Relaxed crystal structures

SrPd2Al9 (I41/amd), relaxed in r2SCAN:
{"group": "I4_1/amd", "origin": 2, "cell": {"a": 10.78, "c": 7.179}, "sites": [["Sr", "4a", 0, 0.75, 0.125], ["Pd", "8d", 0, 0, 0.5], ["Al", "4b", 0, 0.25, 0.375], ["Al", "32i", 0.1231, 0.0476, 0.1852]]}

RbCo2Al9 (P6/mmm), relaxed in r2SCAN:
{"group": "P6/mmm", "cell": {"a": 7.959, "c": 3.879}, "sites": [["Rb", "1a", 0, 0, 0], ["Co", "2c", "1/3", "2/3", 0], ["Al", "3f", 0.5, 0, 0], ["Al", "6m", 0.2174, 0.4348, 0.5]]}

Tb2ZrAl9 (P4/mmm), relaxed in r2SCAN:
{"group": "P4/mmm", "cell": {"a": 4.194, "c": 12.533}, "sites": [["Tb", "2g", 0, 0, 0.3296], ["Zr", "1a", 0, 0, 0], ["Al", "1c", 0.5, 0.5, 0], ["Al", "2e", 0, 0.5, 0.5], ["Al", "2h", 0.5, 0.5, 0.3304], ["Al", "4i", 0, 0.5, 0.1607]]}

NaCo2Al9 (P6/mmm), relaxed in r2SCAN:
{"group": "P6/mmm", "cell": {"a": 7.902, "c": 3.775}, "sites": [["Na", "1a", 0, 0, 0], ["Co", "2c", "1/3", "2/3", 0], ["Al", "3f", 0.5, 0, 0], ["Al", "6m", 0.2131, 0.4262, 0.5]]}

RbNi2Al9 (P6/mmm), relaxed in r2SCAN:
{"group": "P6/mmm", "cell": {"a": 7.929, "c": 3.932}, "sites": [["Rb", "1a", 0, 0, 0], ["Ni", "2c", "1/3", "2/3", 0], ["Al", "3f", 0.5, 0, 0], ["Al", "6m", 0.2151, 0.4302, 0.5]]}

Tb2HfAl9 (P4/mmm), relaxed in r2SCAN:
{"group": "P4/mmm", "cell": {"a": 4.185, "c": 12.515}, "sites": [["Tb", "2g", 0, 0, 0.3287], ["Hf", "1a", 0, 0, 0], ["Al", "1c", 0.5, 0.5, 0], ["Al", "2e", 0, 0.5, 0.5], ["Al", "2h", 0.5, 0.5, 0.3302], ["Al", "4i", 0, 0.5, 0.1587]]}

Tb2TiAl9 (P4/mmm), relaxed in r2SCAN:
{"group": "P4/mmm", "cell": {"a": 4.16, "c": 12.385}, "sites": [["Tb", "2g", 0, 0, 0.3262], ["Ti", "1a", 0, 0, 0], ["Al", "1c", 0.5, 0.5, 0], ["Al", "2e", 0, 0.5, 0.5], ["Al", "2h", 0.5, 0.5, 0.3279], ["Al", "4i", 0, 0.5, 0.1528]]}

LaIr2Al9 (I41/amd), relaxed in r2SCAN:
{"group": "I4_1/amd", "origin": 2, "cell": {"a": 10.687, "c": 7.003}, "sites": [["La", "4a", 0, 0.75, 0.125], ["Ir", "8d", 0, 0, 0.5], ["Al", "4b", 0, 0.25, 0.375], ["Al", "32i", 0.1228, 0.0482, 0.1873]]}

SrIr2Al9 (I41/amd), relaxed in r2SCAN:
{"group": "I4_1/amd", "origin": 2, "cell": {"a": 10.773, "c": 6.957}, "sites": [["Sr", "4a", 0, 0.75, 0.125], ["Ir", "8d", 0, 0, 0.5], ["Al", "4b", 0, 0.25, 0.375], ["Al", "32i", 0.1233, 0.0489, 0.1877]]}

SrCu2Al9 (I41/amd), relaxed in r2SCAN:
{"group": "I4_1/amd", "origin": 2, "cell": {"a": 10.724, "c": 7.122}, "sites": [["Sr", "4a", 0, 0.75, 0.125], ["Cu", "8d", 0, 0, 0.5], ["Al", "4b", 0, 0.25, 0.375], ["Al", "32i", 0.1238, 0.0491, 0.187]]}

RbCoNiAl9 (P-6m2), relaxed in r2SCAN:
{"group": "P-6m2", "cell": {"a": 7.925, "c": 3.929}, "sites": [["Rb", "1a", 0, 0, 0], ["Co", "1c", "1/3", "2/3", 0], ["Ni", "1e", "2/3", "1/3", 0], ["Al", "3j", 0.4989, 0.5011, 0], ["Al", "3k", 0.2178, 0.7822, 0.5], ["Al", "3k", 0.7845, 0.2155, 0.5]]}
